Relaxed structures: AgTaO3/PbGeO3 on PbGeO3(001)

Each layer is strained to the substrate's lattice, and an alloy is one ordered cell. In a superlattice, the layers' middles were held while the interfaces relaxed.

Bulk AgTaO3, strained in its (001) plane, started from a⁻a⁻c⁺ tilts (AgTaO3), relaxed in r2SCAN:
{"group": "Pnma", "cell": {"a": 5.431, "b": 7.978, "c": 5.431}, "sites": [["Ag", "4c", 0.0084, 0.75, 0.5008], ["O", "4c", 0.0083, 0.25, 0.0336], ["O", "8d", 0.1981, 0.0172, 0.6979], ["Ta", "4a", 0, 0, 0]]}

Bulk AgTaO3, strained in its (001) plane, started from a⁻a⁻c⁻ tilts (AgTaO3), relaxed in r2SCAN:
{"group": "C2/c", "cell": {"a": 9.587, "b": 5.431, "c": 5.431, "beta": 123.66}, "sites": [["Ag", "4e", 0, 0.2461, 0.25], ["O", "4e", 0, 0.215, 0.75], ["O", "8f", 0.2325, 0.4484, 0.2844], ["Ta", "4c", 0.25, 0.25, 0]]}

A superlattice of the two layers (11 Ag, 13 Ge, 72 O, 13 Pb and 11 Ta atoms), relaxed in r2SCAN:
120
Lattice="5.431 0 0 0 5.431 0 0 0 46.901" pbc="T T T"
Ta 0.004 0.009 0.134
O 4.059 1.433 0.084
Ge 2.7 2.723 0.102
O 4.003 4.081 0.083
Ag 0.005 2.705 1.938
Ag 2.725 5.415 1.94
O 0.143 0.019 2.039
O 2.572 2.74 1.981
O 3.785 1.05 3.869
Ta 2.722 2.708 3.941
O 4.372 3.77 3.871
O 1.074 1.624 4.113
O 1.64 4.345 4.114
Ta 5.429 5.423 4.054
Ag 2.701 0.047 5.978
O 2.887 2.667 5.978
Ag 5.418 2.742 5.978
O 5.241 5.379 6.002
O 1.075 1.64 7.841
O 1.641 4.355 7.841
Ta 0 0 7.978
Ta 2.716 2.716 7.978
O 3.79 1.076 8.115
O 4.356 3.791 8.115
O 0.183 0.045 9.973
Ag 0.004 2.67 9.973
O 2.533 2.76 9.973
Ag 2.711 5.385 9.973
O 3.79 1.076 11.83
O 4.356 3.791 11.83
Ta 0 0 11.967
Ta 2.716 2.716 11.967
O 1.075 1.64 12.104
O 1.641 4.355 12.104
Ag 2.72 0.046 13.962
O 2.898 2.671 13.962
Ag 5.427 2.761 13.962
O 5.248 5.386 13.962
O 1.069 1.64 15.833
O 1.64 4.353 15.846
Ta 5.426 0 15.954
Ta 2.718 2.711 15.954
O 3.778 1.062 16.061
O 4.362 3.78 16.089
Ag 2.712 5.401 17.939
O 0.121 0.061 17.952
Ag 0.005 2.69 17.971
O 2.58 2.722 17.952
Ta 0.003 0.007 19.944
O 3.789 1.08 19.863
Ta 2.709 2.72 19.944
O 4.344 3.808 19.883
O 1.641 4.363 19.953
O 1.078 1.642 20.064
O 2.785 2.735 21.949
O 5.387 5.399 21.949
Pb 2.714 0.005 22.146
Ag 5.427 2.725 22.064
O 1.381 1.337 23.826
O 1.359 4.075 23.838
Ge 5.428 0.001 23.854
O 4.072 1.357 23.878
Ge 2.721 2.72 23.854
O 4.039 4.11 23.902
O 0.024 0.01 25.781
Pb 2.718 0.002 25.808
Pb 0.002 2.716 25.759
O 2.691 2.71 25.781
Ge 0.002 0.002 27.7
O 1.354 1.362 27.717
O 4.073 1.358 27.693
Ge 2.714 2.716 27.699
O 1.359 4.075 27.71
O 4.076 4.072 27.686
Pb 2.716 0 29.624
Pb 0 2.716 29.615
O 2.726 2.718 29.621
O 5.421 5.429 29.621
Ge 0 0 31.54
O 1.357 1.359 31.536
O 4.072 1.357 31.544
Ge 2.716 2.716 31.54
O 1.359 4.074 31.536
O 4.074 4.072 31.544
O 0.005 0 33.46
Pb 2.715 0 33.46
Pb 0 2.716 33.46
O 2.71 2.716 33.46
Ge 0 0 35.38
O 1.357 1.359 35.384
O 4.072 1.357 35.377
Ge 2.716 2.716 35.38
O 1.359 4.074 35.384
O 4.074 4.072 35.377
Pb 2.716 0 37.301
O 5.426 0 37.301
Pb 0 2.715 37.301
O 2.721 2.715 37.301
Ge 0.002 0.001 39.212
O 1.358 1.359 39.206
O 4.074 1.361 39.227
Ge 2.713 2.716 39.216
O 1.357 4.075 39.207
O 4.072 4.077 39.228
O 0.022 0.006 41.125
Pb 0 2.715 41.12
O 2.691 2.72 41.131
Pb 2.717 5.43 41.12
Ge 5.426 0.003 43.038
O 4.069 1.359 43.023
O 4.076 4.078 43.021
O 1.349 1.369 43.078
Ge 2.72 2.717 43.062
O 1.359 4.086 43.076
O 5.382 0.01 44.931
Pb 5.428 2.713 44.923
Pb 2.711 5.423 44.923
O 2.768 2.733 44.951
O 1.408 1.38 46.851
O 1.359 4.027 46.851
